Relaxed surfaces of MgSiP2 (I-42d)

Miller indices refer to the conventional cell with roughly a = 5.7 Å, c = 10.1 Å. A slab's termination, or an adsorbate's site, needn't be the most stable one. Unless it was free, the lattice is the bulk crystal's, which may come from another functional.

A (102) slab (12 Mg, 24 P and 12 Si atoms), relaxed in r2SCAN+rVV10:
48
Lattice="5.7183 0 0 0 15.2859 0 0 0 24.1272" pbc="T T F"
P 4.307 2.131 6.918
P 4.58 5.678 7.126
P 3.896 13.319 7.067
P 4.221 9.242 7.417
Mg 5.403 15.215 7.6
Mg 5.432 11.475 7.677
Si 5.384 3.715 7.792
Si 5.448 7.514 7.953
Mg 2.97 1.678 9.068
Mg 2.947 5.479 9.102
P 1.537 7.557 9.149
Si 3.008 13.147 9.052
Si 2.897 9.38 9.23
P 1.715 11.269 9.214
P 1.291 3.602 9.29
P 1.538 14.874 9.319
P 4.349 13.102 10.901
P 4.616 1.433 11.048
P 4.102 9.122 11.126
Si 0.1 14.798 11.068
Si 0.085 3.341 11.176
P 4.358 5.072 11.205
Mg 0.041 7.197 11.242
Mg 0.093 11.032 11.175
Mg 2.901 1.215 12.886
P 1.498 3.339 12.922
Si 2.944 5.07 12.951
Mg 2.952 12.665 12.952
P 1.243 14.575 13.001
P 1.757 6.979 13.079
Si 2.959 8.9 13.06
P 1.49 10.595 13.226
P 4.151 4.809 14.837
P 4.398 8.824 14.808
P 4.574 12.429 14.913
Si 0.038 14.318 14.897
P 4.396 0.855 14.978
Mg 0.088 2.932 15.025
Mg 0.111 6.734 15.059
Si 0.149 10.551 15.075
Si 2.589 0.898 16.174
Si 2.524 4.697 16.335
Mg 2.544 8.482 16.527
Mg 2.573 12.223 16.451
P 1.362 14.455 16.71
P 1.721 2.734 17.001
P 1.037 10.379 17.06
P 1.448 6.281 17.209

A (103) slab (16 Mg, 32 P and 16 Si atoms), relaxed in r2SCAN+rVV10 with the first 26 atoms held:
64
Lattice="10.3665 0 0 3.1543 10.993 0 0 0 25.9607" pbc="T T F"
P 5.381 2.918 10.921
P 6.958 8.414 10.921
Mg 6.99 0.969 11.161
Mg 8.567 6.465 11.161
P 9.254 2.059 11.525
P 10.832 7.555 11.525
Mg 1.807 5.431 11.889
Mg 3.384 10.927 11.889
P 2.628 0.733 12.129
P 4.205 6.23 12.129
Si 5.413 4.396 12.617
Si 6.99 9.892 12.617
P 7.543 5.019 12.98
P 9.121 10.516 12.98
Si 9.019 3.361 13.344
Si 10.596 8.858 13.344
P 11.016 4.276 13.831
P 12.593 9.772 13.831
Mg 2.259 2.326 14.072
Mg 3.836 7.823 14.072
P 4.523 3.416 14.435
P 6.1 8.913 14.435
Mg 5.865 1.292 14.799
Mg 7.442 6.788 14.799
P 8.263 2.091 15.039
P 9.84 7.587 15.039
P 5.759 1.917 7.576
P 9.765 1.705 7.828
P 11.635 7.074 8.024
Si 7.677 0.951 8.169
P 5.297 6.439 8.397
Si 9.489 6.804 8.417
Mg 1.313 0.1 8.488
P 4.069 0.707 8.576
Mg 3.047 5.434 8.615
Mg 6.295 4.211 8.916
Mg 8.129 9.243 8.912
P 8.808 4.833 9.114
P 10.417 10.186 9.33
Si 10.088 3.038 9.642
Si 11.85 8.515 9.706
P 1.921 3.578 9.942
P 3.596 9.208 10.035
Si 5.008 7.413 10.337
Si 3.452 1.945 10.42
Si 9.359 0.261 15.531
Si 11.014 5.68 15.628
P 2.819 6.37 15.948
P 1.123 0.937 15.956
Si 5.708 10.246 16.248
Si 4.356 4.71 16.315
P 7.791 10.96 16.624
P 6.404 5.528 16.85
Mg 9.201 8.944 17.007
Mg 8.252 3.657 17.067
P 11.28 10.536 17.334
Mg 1.492 3.013 17.443
Mg 2.686 8.48 17.379
Si 6.769 7.571 17.548
P 10.319 4.968 17.586
Si 5.266 1.671 17.778
P 5.084 8.954 17.947
P 3.931 3.407 18.135
P 7.392 1.44 18.369

A (116) slab (14 Mg, 28 P and 14 Si atoms), relaxed in r2SCAN+rVV10 with the first 24 atoms held:
56
Lattice="8.0869 0 0 0 13.1477 0 0 0 24.1334" pbc="T T F"
Mg 0 5.687 10.279
Si 4.043 5.687 10.279
Mg 2.022 12.26 10.279
Si 6.065 12.26 10.279
P 1.85 1.625 10.603
P 0.172 8.199 10.603
P 6.237 1.309 10.735
P 3.872 7.882 10.735
Si 0 1.956 11.839
Mg 4.043 1.956 11.839
Si 2.022 8.53 11.839
Mg 6.065 8.53 11.839
P 4.215 4.468 12.162
P 5.894 11.042 12.162
P 7.915 4.152 12.295
P 2.193 10.726 12.295
Mg 2.022 4.799 13.398
Si 6.065 4.799 13.398
Mg 0 11.373 13.398
Si 4.043 11.373 13.398
P 0.172 0.738 13.722
P 1.85 7.312 13.722
P 3.872 0.421 13.854
P 6.237 6.995 13.854
P 0.241 2.67 7.231
P 1.781 9.244 7.231
Mg 7.605 0.335 7.535
P 3.829 2.305 7.465
Mg 2.504 6.909 7.535
P 6.279 8.879 7.465
Si 4.879 0.459 7.674
Si 5.229 7.033 7.674
Mg 6.163 2.942 8.507
Mg 3.945 9.516 8.507
Si 1.915 2.764 8.621
Si 0.106 9.337 8.621
P 5.909 5.432 9.094
P 4.2 12.005 9.094
P 2.182 4.99 9.185
P 7.927 11.564 9.185
Si 1.951 0.911 14.99
Mg 6.059 1.109 14.956
Si 0.071 7.484 14.99
Mg 4.05 7.683 14.956
P 5.701 3.659 15.377
P 4.408 10.233 15.377
P 1.967 3.115 15.487
P 0.055 9.689 15.487
Si 3.653 4.357 15.994
Si 6.456 10.931 15.994
Mg 7.977 4.297 16.259
Mg 2.131 10.87 16.259
P 3.05 6.268 16.857
P 0.82 6.477 16.927
P 7.059 12.842 16.857
P 1.202 13.051 16.927
